Relaxed point defects in Ga7BN8 (Cm)

Each is one defect in a periodic cell, named by the atoms that it adds and removes. Nearby atoms may have rearranged, and its site needn't be the most stable one. Unless it was free, the lattice is the bulk crystal's, which may come from another functional.

One N vacancy (B4Ga28N31, charge +3), loosely relaxed in r2SCAN:
63
Lattice="-5.0463 6.2155 5.3811 5.0463 6.2155 -5.3811 -5.0806 6.2155 -5.3917" pbc="T T T"
Ga -0.144 10.553 -8.19
N -1.988 10.681 -7.955
N -1.989 14.18 -7.954
B -2.516 9.279 -7.134
N 0.72 9.34 -7.125
Ga -2.448 12.431 -7.143
N -1.981 9.31 -5.552
N -1.785 6.215 -5.37
Ga 0.129 6.215 -5.369
Ga -4.903 9.331 -5.402
Ga -0.043 9.323 -5.384
Ga -5.006 12.431 -5.369
N -1.811 12.431 -5.36
Ga -4.904 15.531 -5.402
N 0.64 7.805 -4.457
Ga 2.548 7.797 -4.51
N -4.391 7.72 -4.426
Ga -2.451 7.715 -4.437
N 0.689 10.837 -4.446
N -4.411 10.894 -4.432
Ga -2.492 10.875 -4.437
N -4.411 13.968 -4.432
Ga -2.492 13.987 -4.436
N -4.391 17.142 -4.426
Ga -5.192 8.094 -2.81
Ga 0.166 4.647 -2.626
Ga 0.165 7.784 -2.627
N -6.949 10.71 -2.554
Ga -4.975 10.917 -2.606
Ga 0.073 10.875 -2.59
N -1.893 11.035 -2.556
N -1.894 13.826 -2.556
Ga -4.975 13.946 -2.606
N -6.949 14.152 -2.555
N -1.842 4.879 -2.523
N -1.842 7.553 -2.523
N 0.955 3.084 -1.767
B -1.948 6.216 -1.752
N 0.955 9.346 -1.767
B -7.564 9.366 -1.753
N -4.1 12.431 -1.758
B -2.474 12.431 -1.755
Ga -2.426 3.131 -1.745
N 0.751 6.216 -1.745
N -4.328 9.306 -1.745
Ga -2.428 9.301 -1.746
Ga -7.519 12.431 -1.75
N -1.918 6.216 -0.22
N -7.028 9.336 -0.171
N -1.955 12.431 -0.185
N -1.744 3.1 0.015
Ga -5.09 9.323 -0.003
N -1.744 9.332 0.014
Ga -0.019 12.431 -0.007
Ga -5.038 6.216 0.342
Ga -2.419 4.619 0.927
N -4.358 7.811 0.936
Ga -2.419 7.812 0.927
N -4.407 10.841 0.925
Ga -2.5 10.85 0.871
Ga -7.497 10.932 0.945
Ga -4.973 7.772 2.792
N -4.327 6.215 3.635

One N vacancy (B4Ga28N31, charge -3), loosely relaxed in r2SCAN:
63
Lattice="-5.0463 6.2155 5.3811 5.0463 6.2155 -5.3811 -5.0806 6.2155 -5.3917" pbc="T T T"
N -1.906 10.737 -8.079
Ga 0.081 10.861 -8.012
N -1.996 14.222 -7.849
B -2.444 9.375 -7.294
N 0.752 9.304 -7.13
Ga -2.453 12.421 -7.135
N -1.874 9.433 -5.861
Ga 0.106 6.259 -5.377
Ga -0.025 9.345 -5.371
Ga -5.057 12.394 -5.404
Ga -4.948 15.553 -5.392
N -1.826 6.348 -5.3
Ga -4.672 9.201 -5.337
N -1.78 12.398 -5.346
Ga -5.139 6.357 -5.105
N -4.405 13.957 -4.469
N 0.672 7.811 -4.433
Ga 2.612 7.798 -4.383
Ga -2.482 8.069 -4.422
Ga -2.41 10.778 -4.383
N -4.373 10.908 -4.447
N 0.691 10.854 -4.37
Ga -2.465 13.95 -4.449
N -4.372 17.098 -4.447
Ga -5.063 7.58 -2.8
Ga 0.096 4.653 -2.655
N -6.949 14.154 -2.652
Ga 0.018 7.774 -2.622
Ga -4.975 10.839 -2.633
N -1.891 13.845 -2.552
Ga -4.982 13.988 -2.639
N -1.862 4.765 -2.528
N -6.968 10.741 -2.484
Ga 0.034 10.932 -2.532
N -1.907 11.207 -2.464
N -1.89 7.38 -2.432
Ga -2.445 9.256 -1.996
N 0.993 3.135 -1.863
N -4.38 9.197 -1.866
N 0.736 6.204 -1.773
N 0.926 9.348 -1.751
N -4.153 12.437 -1.782
Ga -2.398 3.089 -1.699
N -4.077 6.136 -1.72
B -2.433 6.13 -1.702
B -7.58 9.333 -1.718
Ga -7.541 12.496 -1.699
B -2.471 12.476 -1.734
N -2.011 12.475 -0.193
N -1.922 6.149 -0.118
N -7.023 9.348 -0.146
Ga -5.071 9.276 -0.087
N -1.8 9.315 -0.099
Ga -4.895 6.185 0.02
N -1.648 3.073 0.074
Ga -2.475 10.861 0.812
N -4.389 7.784 0.934
Ga -2.448 7.785 0.858
N -4.423 10.836 0.861
Ga -2.407 4.595 0.999
Ga -7.5 10.961 0.953
Ga -4.957 7.776 2.78
N -4.358 6.28 3.788

One N vacancy (B4Ga28N31, charge +1), loosely relaxed in r2SCAN:
63
Lattice="-5.0463 6.2155 5.3811 5.0463 6.2155 -5.3811 -5.0806 6.2155 -5.3917" pbc="T T T"
N -1.892 10.635 -7.958
Ga 0.077 10.829 -7.988
Ga -2.363 12.42 -7.266
B -2.483 9.313 -7.151
N 0.728 9.286 -7.121
N -1.953 9.329 -5.566
Ga 0.161 6.216 -5.365
Ga -4.899 9.314 -5.373
Ga -0.002 9.314 -5.378
Ga -5.061 12.428 -5.409
N -1.769 12.474 -5.439
N -1.768 6.234 -5.347
Ga -4.953 15.541 -5.344
N -4.381 7.719 -4.47
Ga 2.641 7.676 -4.458
Ga -2.48 10.931 -4.509
N -4.411 13.956 -4.452
Ga -2.491 13.964 -4.477
Ga -2.452 7.759 -4.433
N 0.707 7.796 -4.41
N 0.65 10.85 -4.438
N -4.416 10.906 -4.448
N -4.402 17.119 -4.429
Ga -4.997 7.635 -2.675
Ga 0.124 4.67 -2.616
Ga 0.11 7.781 -2.602
Ga -4.991 10.857 -2.624
Ga 0.031 10.92 -2.641
N -1.93 11.04 -2.589
N -1.9 13.799 -2.571
Ga -4.974 13.967 -2.626
N -6.949 14.159 -2.566
N -1.853 4.812 -2.5
N -1.862 7.586 -2.534
N -6.993 10.731 -2.493
N 0.958 3.106 -1.765
N -4.074 6.165 -1.764
N 0.804 6.242 -1.763
N -4.423 9.243 -1.804
Ga -2.497 9.294 -1.776
N -4.123 12.405 -1.776
B -2.487 12.405 -1.789
Ga -2.431 3.073 -1.71
B -2.448 6.192 -1.728
N 0.965 9.413 -1.724
Ga -7.525 12.512 -1.724
B -7.7 9.763 -1.518
N -1.933 6.189 -0.151
N -7.047 9.401 -0.176
N -1.939 12.369 -0.228
Ga -4.885 6.219 0.002
Ga -5.077 9.328 -0.023
N -1.785 9.299 -0.015
Ga 0.004 12.411 -0.016
N -1.751 3.055 0.093
N -4.399 7.808 0.93
Ga -2.461 7.785 0.929
N -4.385 10.838 0.928
Ga -2.454 10.811 0.917
Ga -2.473 4.606 0.955
Ga -7.52 10.969 1.014
Ga -4.973 7.781 2.752
N -4.328 6.228 3.618

One N vacancy (B4Ga28N31, charge -1), loosely relaxed in r2SCAN:
63
Lattice="-5.0463 6.2155 5.3811 5.0463 6.2155 -5.3811 -5.0806 6.2155 -5.3917" pbc="T T T"
Ga -0.139 12.499 -10.518
N -1.895 10.719 -7.976
Ga 0.094 10.861 -8.004
N -1.995 14.224 -7.894
B -2.441 9.36 -7.174
N 0.765 9.308 -7.13
Ga -2.458 12.454 -7.15
N -1.869 9.416 -5.635
Ga 0.128 6.233 -5.373
Ga 0.036 9.347 -5.379
N -1.754 12.459 -5.382
Ga -4.932 15.544 -5.387
N -1.808 6.282 -5.332
Ga -4.696 9.228 -5.304
Ga -2.562 7.876 -4.505
Ga -2.439 10.932 -4.47
N -4.406 13.954 -4.459
Ga -2.469 13.973 -4.457
N 0.682 7.806 -4.449
Ga 2.626 7.779 -4.435
N -4.377 10.927 -4.448
N 0.7 10.875 -4.397
N -4.375 17.087 -4.438
Ga -5.076 7.611 -2.832
Ga 0.095 4.649 -2.625
N -1.894 7.581 -2.569
Ga 0.075 7.781 -2.638
Ga -4.997 10.845 -2.635
Ga 0.073 10.932 -2.554
N -1.905 11.038 -2.561
N -1.894 13.8 -2.562
Ga -4.968 13.982 -2.625
N -6.94 14.165 -2.562
N -1.867 4.819 -2.542
N -6.977 10.737 -2.526
N -4.386 9.21 -1.866
N 0.994 3.119 -1.781
N -4.072 6.19 -1.771
B -2.46 6.206 -1.763
N 0.727 6.219 -1.775
Ga -2.484 9.285 -1.787
N 0.917 9.345 -1.767
N -4.146 12.406 -1.79
B -2.501 12.405 -1.764
Ga -2.385 3.092 -1.72
B -7.572 9.337 -1.749
Ga -7.544 12.463 -1.715
N -1.933 6.205 -0.171
N -7.025 9.348 -0.174
N -2.035 12.399 -0.228
Ga -5.078 9.28 -0.072
N -1.628 3.071 0.048
Ga -4.866 6.22 -0.001
Ga 0.008 6.204 -0.021
N -1.785 9.311 -0.009
Ga -2.403 4.607 0.947
Ga -2.446 7.792 0.934
N -4.421 10.821 0.9
Ga -2.481 10.837 0.901
Ga -7.501 10.933 0.939
N -4.381 7.798 0.954
Ga -4.96 7.77 2.791
N -4.368 6.269 3.792

One N vacancy (B4Ga28N31, charge +2, atomic moments summing to 0.6 μB), loosely relaxed in r2SCAN:
63
Lattice="-5.0463 6.2155 5.3811 5.0463 6.2155 -5.3811 -5.0806 6.2155 -5.3917" pbc="T T T"
Ga -0.078 10.763 -8.067
N -1.984 10.684 -7.945
N -1.984 14.178 -7.945
B -2.514 9.285 -7.138
N 0.713 9.358 -7.132
Ga -2.469 12.431 -7.135
N -1.98 9.307 -5.551
N -1.78 6.216 -5.369
Ga 0.138 6.216 -5.374
Ga -4.91 9.312 -5.376
Ga -0.035 9.323 -5.385
Ga -5.009 12.431 -5.364
N -1.833 12.431 -5.353
Ga -4.91 15.55 -5.376
N 0.651 7.804 -4.453
Ga 2.571 7.801 -4.484
N 0.672 10.861 -4.47
N -4.397 7.715 -4.411
Ga -2.459 7.715 -4.44
N -4.41 10.89 -4.437
Ga -2.487 10.883 -4.437
N -4.41 13.972 -4.437
Ga -2.487 13.979 -4.437
N -4.397 17.147 -4.411
Ga -5.125 7.884 -2.686
Ga 0.162 4.639 -2.624
Ga 0.162 7.792 -2.623
N -6.957 10.711 -2.558
Ga -4.983 10.879 -2.616
Ga 0.071 10.895 -2.622
N -1.898 11.036 -2.553
N -1.898 13.826 -2.553
Ga -4.983 13.983 -2.616
N -6.957 14.151 -2.558
N -1.844 4.877 -2.524
N -1.845 7.554 -2.524
N 0.948 3.072 -1.764
B -1.958 6.216 -1.752
N -4.333 9.289 -1.751
B -7.56 9.362 -1.757
N 0.948 9.359 -1.764
Ga -7.518 12.431 -1.752
N -4.113 12.431 -1.771
B -2.481 12.431 -1.754
Ga -2.435 3.125 -1.742
N 0.729 6.216 -1.747
Ga -2.435 9.306 -1.742
N -1.915 6.216 -0.219
N -7.026 9.339 -0.169
N -1.956 12.431 -0.18
N -1.751 3.104 0.016
Ga -5.081 9.323 -0.004
N -1.751 9.327 0.016
Ga -0.012 12.431 -0.006
Ga -4.995 6.215 0.086
Ga -2.438 4.622 0.925
N -4.374 7.785 0.911
Ga -2.438 7.81 0.925
N -4.395 10.842 0.928
Ga -2.475 10.846 0.897
Ga -7.505 10.931 0.942
Ga -4.975 7.751 2.759
N -4.326 6.215 3.635

One N vacancy (B4Ga28N31, charge -2, atomic moments summing to 0.6 μB), loosely relaxed in r2SCAN:
63
Lattice="-5.0463 6.2155 5.3811 5.0463 6.2155 -5.3811 -5.0806 6.2155 -5.3917" pbc="T T T"
N -1.895 10.725 -8.02
Ga 0.091 10.871 -8.012
N -1.995 14.232 -7.873
B -2.438 9.37 -7.226
N 0.761 9.307 -7.143
Ga -2.445 12.442 -7.148
N -1.862 9.424 -5.739
Ga 0.113 6.247 -5.378
Ga 0.02 9.344 -5.389
Ga -5.065 12.403 -5.407
N -1.766 12.431 -5.365
Ga -4.942 15.552 -5.386
N -1.821 6.32 -5.314
Ga -4.707 9.191 -5.332
Ga -5.159 6.341 -5.131
N -4.386 10.9 -4.456
N -4.408 13.954 -4.466
Ga -2.47 13.964 -4.456
N 0.672 7.81 -4.439
Ga 2.618 7.788 -4.414
Ga -2.542 7.961 -4.448
Ga -2.44 10.861 -4.447
N 0.688 10.86 -4.387
N -4.376 17.103 -4.448
Ga -5.068 7.595 -2.816
Ga 0.098 4.651 -2.639
Ga 0.071 7.769 -2.619
Ga -4.991 10.835 -2.639
N -1.893 13.813 -2.562
Ga -4.974 13.981 -2.634
N -6.942 14.161 -2.599
N -1.862 4.801 -2.534
N -1.867 7.486 -2.484
N -6.974 10.74 -2.505
Ga 0.061 10.93 -2.547
N -1.905 11.099 -2.526
N -4.392 9.203 -1.856
Ga -2.477 9.264 -1.865
N 0.997 3.129 -1.824
N 0.744 6.203 -1.768
N 0.921 9.347 -1.757
N -4.148 12.414 -1.791
B -2.488 12.425 -1.757
Ga -2.39 3.091 -1.72
N -4.064 6.167 -1.74
B -2.437 6.178 -1.729
B -7.575 9.339 -1.732
Ga -7.542 12.479 -1.707
N -7.027 9.352 -0.159
N -2.023 12.433 -0.22
N -1.925 6.184 -0.138
Ga -5.078 9.282 -0.072
Ga -4.879 6.205 0.011
N -1.795 9.318 -0.044
N -1.658 3.078 0.056
N -4.387 7.792 0.946
Ga -2.448 7.792 0.906
N -4.423 10.834 0.881
Ga -2.478 10.856 0.865
Ga -7.503 10.951 0.946
Ga -2.41 4.605 0.971
Ga -4.958 7.773 2.789
N -4.361 6.268 3.779

One Ga vacancy (B4Ga27N32, charge -3), loosely relaxed in r2SCAN:
63
Lattice="-5.0463 6.2155 5.3811 5.0463 6.2155 -5.3811 -5.0806 6.2155 -5.3917" pbc="T T T"
N -1.893 10.78 -8.014
Ga 0.077 10.889 -8.008
N -1.909 14.174 -7.911
N 0.71 9.319 -7.141
B -2.463 9.383 -7.13
Ga -2.449 12.452 -7.136
N -1.953 9.487 -5.709
Ga -5.059 6.232 -5.383
Ga 0.122 6.225 -5.375
Ga -4.838 9.271 -5.358
Ga -0.111 9.273 -5.391
N -1.776 12.458 -5.356
Ga -4.91 15.54 -5.386
Ga 2.644 7.809 -4.453
Ga -2.462 10.866 -4.495
N -4.402 13.951 -4.455
Ga -2.469 13.975 -4.455
N -4.39 17.113 -4.45
N -4.551 7.711 -4.44
N 0.695 7.797 -4.437
N 0.643 10.817 -4.444
N -4.398 10.9 -4.441
Ga -4.931 7.761 -2.655
Ga 0.085 4.663 -2.619
Ga 0.021 7.732 -2.635
Ga -4.993 10.863 -2.624
Ga 0.083 10.865 -2.621
N -1.892 11.023 -2.572
N -1.887 13.816 -2.56
Ga -4.982 13.987 -2.63
N -6.944 14.182 -2.578
N -1.881 4.838 -2.53
N -6.968 10.692 -2.549
N -1.841 7.543 -2.326
N 0.953 3.122 -1.79
B -7.539 9.326 -1.754
Ga -2.437 9.254 -1.781
N 0.946 9.311 -1.772
N -4.104 12.427 -1.795
B -2.476 12.414 -1.771
Ga -2.447 3.121 -1.745
N -4.103 6.211 -1.747
N 0.743 6.2 -1.737
B -2.432 6.264 -1.731
N -4.335 9.324 -1.746
Ga -7.499 12.485 -1.687
N -7.021 9.334 -0.162
N -1.956 12.422 -0.226
N -1.949 6.182 -0.074
N -1.746 3.125 0.003
Ga -4.896 6.2 0.016
Ga -0.008 6.196 0.005
Ga -5.078 9.33 -0.007
N -1.757 9.342 0.022
N -6.766 12.427 -0.019
N -4.381 7.798 0.938
Ga -2.439 7.809 0.937
N -4.374 10.844 0.939
Ga -2.45 10.873 0.895
Ga -7.503 11.041 0.936
Ga -2.467 4.601 0.964
Ga -4.953 7.774 2.767
N -4.319 6.21 3.614

One Ga vacancy (B4Ga27N32, charge -2, atomic moments summing to 0.7 μB), loosely relaxed in r2SCAN:
63
Lattice="-5.0463 6.2155 5.3811 5.0463 6.2155 -5.3811 -5.0806 6.2155 -5.3917" pbc="T T T"
N -1.901 10.777 -8.008
Ga 0.068 10.89 -8.001
N -1.91 14.189 -7.9
N 0.715 9.322 -7.146
B -2.468 9.373 -7.139
Ga -2.448 12.457 -7.134
N -1.935 9.46 -5.709
Ga -5.07 6.229 -5.386
Ga 0.188 6.241 -5.37
Ga -4.839 9.268 -5.353
Ga -0.081 9.289 -5.395
N -1.775 12.45 -5.356
Ga -4.921 15.54 -5.387
Ga -2.468 10.857 -4.49
N -4.401 13.955 -4.455
N -4.534 7.701 -4.447
N 0.69 7.806 -4.431
Ga 2.649 7.813 -4.439
N 0.648 10.822 -4.442
N -4.4 10.899 -4.439
Ga -2.471 13.967 -4.447
N -4.397 17.113 -4.446
Ga -4.922 7.76 -2.66
Ga 0.093 4.666 -2.614
Ga 0.023 7.736 -2.623
Ga -4.986 10.867 -2.624
Ga 0.071 10.866 -2.625
N -1.9 11.021 -2.573
N -1.889 13.818 -2.555
Ga -4.981 13.995 -2.635
N -6.949 14.187 -2.579
N -1.877 4.835 -2.522
N -6.966 10.714 -2.526
N -1.842 7.536 -2.35
N 0.956 3.117 -1.788
Ga -2.443 9.25 -1.791
N 0.942 9.32 -1.77
N -4.11 12.435 -1.795
B -2.476 12.419 -1.768
Ga -2.444 3.116 -1.732
N -4.097 6.208 -1.747
N 0.746 6.204 -1.739
B -2.436 6.262 -1.727
B -7.547 9.334 -1.748
N -4.341 9.325 -1.748
Ga -7.532 12.502 -1.749
N -7.023 9.355 -0.151
N -1.965 12.425 -0.222
N -1.948 6.183 -0.08
N -6.745 12.34 -0.068
N -1.744 3.126 0.017
Ga -4.894 6.203 0.015
Ga -0.004 6.2 0.004
Ga -5.073 9.333 -0.007
N -1.765 9.342 0.012
N -4.382 7.804 0.933
Ga -2.441 7.811 0.924
N -4.381 10.854 0.937
Ga -2.447 10.869 0.897
Ga -2.463 4.61 0.963
Ga -7.531 11 0.988
Ga -4.96 7.779 2.758
N -4.332 6.214 3.612

One B vacancy (B3Ga28N32, charge -3), loosely relaxed in r2SCAN:
63
Lattice="-5.0463 6.2155 5.3811 5.0463 6.2155 -5.3811 -5.0806 6.2155 -5.3917" pbc="T T T"
N -1.954 10.697 -7.962
Ga 0.036 10.881 -8.007
N -1.954 14.165 -7.962
B -2.483 9.336 -7.137
N 0.701 9.325 -7.132
Ga -2.457 12.431 -7.118
N -1.969 9.364 -5.621
Ga -5.053 6.215 -5.39
N -1.783 6.216 -5.368
Ga 0.151 6.215 -5.384
Ga -4.916 9.342 -5.395
Ga -0.035 9.319 -5.38
Ga -4.916 15.52 -5.394
Ga -5.084 12.43 -5.338
N -1.828 12.43 -5.317
N -4.402 7.755 -4.465
Ga -2.459 7.796 -4.491
N 0.717 7.788 -4.493
Ga 2.62 7.793 -4.464
N -4.402 17.106 -4.465
N 0.634 10.836 -4.42
N -4.365 10.874 -4.426
Ga -2.451 10.884 -4.413
N -4.365 13.986 -4.427
Ga -2.451 13.976 -4.412
N -1.675 4.271 -2.874
N -1.673 8.161 -2.874
Ga 0.116 4.623 -2.661
Ga 0.116 7.808 -2.661
Ga -5.01 7.765 -2.626
Ga -4.999 10.863 -2.627
Ga 0.05 10.862 -2.603
Ga -4.998 13.998 -2.628
N -6.962 10.653 -2.498
N -1.91 11.114 -2.5
N -1.91 13.746 -2.5
N -6.961 14.208 -2.499
Ga -2.453 3.061 -1.756
N 0.974 3.098 -1.763
N -4.479 6.215 -1.793
B -7.529 9.309 -1.755
N -4.346 9.32 -1.75
N 0.974 9.333 -1.763
Ga -2.454 9.369 -1.755
Ga -7.498 12.431 -1.775
N -4.131 12.431 -1.788
B -2.456 12.43 -1.777
N 0.68 6.215 -1.747
N -7.015 9.281 -0.239
N -1.918 12.431 -0.166
N -1.762 3.122 0.023
Ga -4.915 6.215 -0.005
Ga -5.081 9.327 0.001
N -1.762 9.308 0.023
N -1.815 6.215 0.392
Ga -7.505 10.851 0.889
N -4.329 10.858 0.888
Ga -2.427 10.852 0.917
Ga -2.467 4.616 1.009
N -4.413 7.809 0.961
Ga -2.467 7.814 1.008
Ga -4.996 7.784 2.779
N -4.31 6.215 3.62

One B vacancy (B3Ga28N32, charge -2, atomic moments summing to 0.7 μB), loosely relaxed in r2SCAN:
63
Lattice="-5.0463 6.2155 5.3811 5.0463 6.2155 -5.3811 -5.0806 6.2155 -5.3917" pbc="T T T"
N -1.952 10.703 -7.958
Ga 0.031 10.857 -8.021
N -1.952 14.159 -7.957
B -2.482 9.334 -7.133
N 0.706 9.324 -7.134
Ga -2.472 12.43 -7.118
N -1.964 9.366 -5.613
Ga -5.056 6.215 -5.39
N -1.778 6.215 -5.364
Ga 0.156 6.216 -5.382
Ga -4.915 9.343 -5.392
Ga -0.028 9.321 -5.384
Ga -4.915 15.518 -5.392
Ga -5.094 12.431 -5.343
N -1.82 12.43 -5.33
N -4.399 7.753 -4.464
Ga -2.461 7.794 -4.506
N 0.713 7.791 -4.489
Ga 2.618 7.793 -4.466
N -4.399 17.107 -4.464
N 0.638 10.834 -4.419
N -4.37 10.881 -4.428
Ga -2.458 10.893 -4.422
N -4.371 13.98 -4.428
Ga -2.458 13.967 -4.422
N -1.693 4.311 -2.852
N -1.692 8.121 -2.854
Ga 0.126 4.622 -2.66
Ga 0.126 7.809 -2.659
Ga -5.015 7.789 -2.64
Ga -4.993 10.869 -2.625
Ga 0.064 10.869 -2.601
Ga -4.993 13.992 -2.625
N -6.956 10.657 -2.497
N -1.9 11.112 -2.513
N -1.9 13.749 -2.513
N -6.956 14.204 -2.497
N 0.975 3.097 -1.762
N -4.52 6.215 -1.787
B -7.527 9.312 -1.751
N -4.34 9.321 -1.752
N 0.976 9.333 -1.762
Ga -7.494 12.431 -1.769
N -4.123 12.43 -1.786
B -2.455 12.431 -1.775
Ga -2.453 3.052 -1.749
N 0.669 6.215 -1.749
Ga -2.452 9.378 -1.749
N -7.011 9.28 -0.232
N -1.919 12.431 -0.17
N -1.759 3.121 0.022
Ga -4.914 6.215 0.025
Ga -5.074 9.325 -0.003
N -1.76 9.31 0.022
N -1.842 6.215 0.357
Ga -7.508 10.852 0.875
N -4.334 10.855 0.892
Ga -2.428 10.853 0.915
Ga -2.465 4.609 1.013
N -4.409 7.811 0.962
Ga -2.465 7.822 1.013
Ga -4.983 7.777 2.78
N -4.304 6.215 3.626

One interstitial N atom (B4Ga28N33, charge +1, atomic moments summing to 1.5 μB), loosely relaxed in r2SCAN:
65
Lattice="-5.0463 6.2155 5.3811 5.0463 6.2155 -5.3811 -5.0806 6.2155 -5.3917" pbc="T T T"
N -1.899 10.729 -7.956
Ga 0.079 10.911 -8.027
N -1.919 14.061 -7.91
B -2.471 9.39 -7.195
N 0.73 9.366 -7.149
Ga -2.476 12.38 -7.13
B -2.54 15.296 -7.01
N -1.948 9.326 -5.591
Ga 0.164 6.235 -5.382
Ga -4.89 9.344 -5.403
Ga -0.009 9.334 -5.409
N -1.768 12.429 -5.373
Ga -4.913 15.544 -5.366
N -4.401 7.763 -4.463
Ga -2.467 7.757 -4.465
N 0.668 7.822 -4.455
N -4.342 10.928 -4.505
Ga -2.403 10.895 -4.482
N 0.667 10.873 -4.466
N -4.396 17.138 -4.469
Ga 2.595 7.831 -4.436
N -4.414 13.95 -4.443
Ga -2.483 13.898 -4.397
N -6.849 11.34 -2.931
Ga -4.679 10.97 -2.675
Ga 0.075 4.676 -2.649
N -1.891 4.855 -2.589
N -1.888 7.625 -2.601
Ga -4.984 7.795 -2.641
Ga 0.079 7.758 -2.644
Ga 0.136 10.885 -2.624
N -1.856 11.058 -2.558
Ga -4.976 14.043 -2.633
N -6.94 14.3 -2.596
N -1.87 13.823 -2.529
N -6.815 10.258 -2.271
Ga -2.43 3.124 -1.776
N 0.958 3.134 -1.795
N 0.723 6.217 -1.776
N -4.104 6.252 -1.803
B -2.464 6.277 -1.82
Ga -2.414 9.331 -1.76
N 0.959 9.281 -1.751
N -4.324 9.356 -1.773
N -4.059 12.509 -1.764
B -2.432 12.494 -1.727
Ga -7.554 12.747 -1.719
N -1.934 6.31 -0.288
N -1.937 12.467 -0.168
N -7.032 9.226 -0.094
Ga -0.001 0.018 -0.003
N -1.745 3.145 0.019
Ga 0.009 6.235 -0.033
Ga -4.906 6.253 -0.024
Ga -5.07 9.332 -0.017
N -1.747 9.362 0.001
N -6.813 12.433 -0.028
Ga -2.504 4.75 0.639
N -4.372 7.812 0.924
Ga -2.452 7.853 0.895
Ga -7.519 10.903 0.898
N -4.386 10.862 0.911
Ga -2.451 10.875 0.919
Ga -4.964 7.797 2.737
N -4.313 6.244 3.623

One interstitial N atom (B4Ga28N33, charge +3), loosely relaxed in r2SCAN:
65
Lattice="-5.0463 6.2155 5.3811 5.0463 6.2155 -5.3811 -5.0806 6.2155 -5.3917" pbc="T T T"
N -1.906 10.728 -7.962
Ga 0.069 10.911 -8.02
N -1.945 14.123 -7.871
B -2.483 9.397 -7.198
N 0.726 9.371 -7.143
Ga -2.489 12.356 -7.133
B -2.654 15.077 -6.888
N -1.957 9.301 -5.612
N -1.777 6.223 -5.389
Ga 0.151 6.237 -5.363
Ga 5.023 6.238 -5.356
Ga -0.03 9.302 -5.416
Ga -4.891 9.36 -5.389
N -1.767 12.445 -5.389
Ga -5.06 12.45 -5.4
Ga -4.924 15.554 -5.331
Ga -2.358 10.874 -4.551
N -4.322 10.937 -4.483
N 0.634 10.867 -4.468
N -4.407 17.148 -4.458
N -4.422 7.775 -4.444
Ga -2.489 7.77 -4.425
N 0.655 7.822 -4.439
Ga 2.57 7.854 -4.422
Ga -2.488 13.884 -4.394
N -4.403 13.959 -4.43
N -7.04 11.361 -2.878
N -6.454 10.408 -2.763
Ga 0.07 4.667 -2.644
N -1.898 4.842 -2.591
N -1.881 7.576 -2.593
Ga 0.072 7.722 -2.642
Ga -4.982 7.804 -2.618
Ga 0.125 10.865 -2.618
Ga -4.19 10.958 -2.631
N -1.883 10.975 -2.593
Ga -4.984 14.051 -2.628
N -6.947 14.285 -2.598
N -1.866 13.828 -2.529
Ga -2.436 3.11 -1.813
N 0.956 3.125 -1.785
N -4.104 6.247 -1.794
N 0.719 6.199 -1.758
B -2.472 6.264 -1.841
Ga -2.359 9.241 -1.725
N 0.975 9.245 -1.726
N -4.277 9.331 -1.738
N -4.039 12.569 -1.721
B -2.446 12.621 -1.648
Ga -7.654 12.899 -1.582
N -1.927 6.314 -0.272
N -7.037 9.257 -0.185
N -1.946 12.494 -0.145
N -1.751 3.136 -0.001
Ga -4.92 6.275 -0.022
Ga -5.064 9.337 -0.018
N -1.742 9.355 0.03
Ga -2.631 4.717 0.377
N -4.388 7.817 0.931
Ga -2.471 7.85 0.91
Ga -7.544 10.911 0.898
N -4.404 10.862 0.914
Ga -2.469 10.875 0.916
Ga -4.973 7.805 2.736
N -4.352 6.233 3.634

One interstitial N atom (B4Ga28N33, charge -1), loosely relaxed in r2SCAN:
65
Lattice="-5.0463 6.2155 5.3811 5.0463 6.2155 -5.3811 -5.0806 6.2155 -5.3917" pbc="T T T"
Ga 0.075 10.894 -8.026
N -1.905 10.74 -7.944
N -1.902 14.021 -7.911
N 0.712 9.333 -7.162
B -2.476 9.397 -7.189
Ga -2.476 12.389 -7.109
B -2.463 15.422 -7.137
N -1.956 9.342 -5.578
N -1.768 6.234 -5.404
Ga -0.014 9.33 -5.411
Ga -4.909 9.358 -5.385
N -1.77 12.428 -5.35
Ga -4.882 15.542 -5.381
N -4.404 7.768 -4.458
Ga -2.468 7.765 -4.473
N 0.678 7.816 -4.457
N -4.344 10.914 -4.465
N 0.651 10.861 -4.482
N -4.39 17.138 -4.466
Ga 2.614 7.859 -4.419
Ga -2.428 10.905 -4.437
N -4.413 13.948 -4.442
Ga -2.478 13.925 -4.408
N -6.898 11.556 -3.01
Ga 0.07 4.687 -2.637
N -1.893 4.854 -2.599
N -1.864 7.627 -2.62
Ga -4.981 7.803 -2.628
Ga 0.105 7.771 -2.636
Ga -4.906 10.848 -2.638
Ga 0.162 10.907 -2.628
Ga -5.004 13.974 -2.629
N -6.962 14.334 -2.572
N -6.682 10.185 -2.503
N -1.837 11.061 -2.539
N -1.889 13.815 -2.529
Ga -2.448 3.125 -1.776
N 0.944 3.146 -1.784
N -4.105 6.233 -1.811
B -2.457 6.275 -1.826
N 0.978 9.315 -1.773
N -4.077 12.435 -1.781
N 0.718 6.22 -1.748
N -4.234 9.286 -1.72
Ga -2.376 9.327 -1.75
B -2.454 12.457 -1.738
Ga -7.557 12.704 -1.746
N -1.945 6.313 -0.329
N -1.953 12.464 -0.158
N -7.009 9.256 -0.093
Ga -0.018 0.021 0.013
N -1.762 3.165 -0.004
Ga -4.901 6.244 -0.024
Ga -0.014 6.211 0.009
Ga -5.059 9.327 -0.02
N -1.721 9.356 0.022
Ga -4.877 12.442 -0.016
Ga -2.483 4.776 0.737
N -4.37 7.799 0.943
Ga -2.441 7.83 0.912
Ga -7.504 10.906 0.88
N -4.381 10.861 0.928
Ga -2.448 10.871 0.929
Ga -4.976 7.799 2.753
N -4.345 6.265 3.658
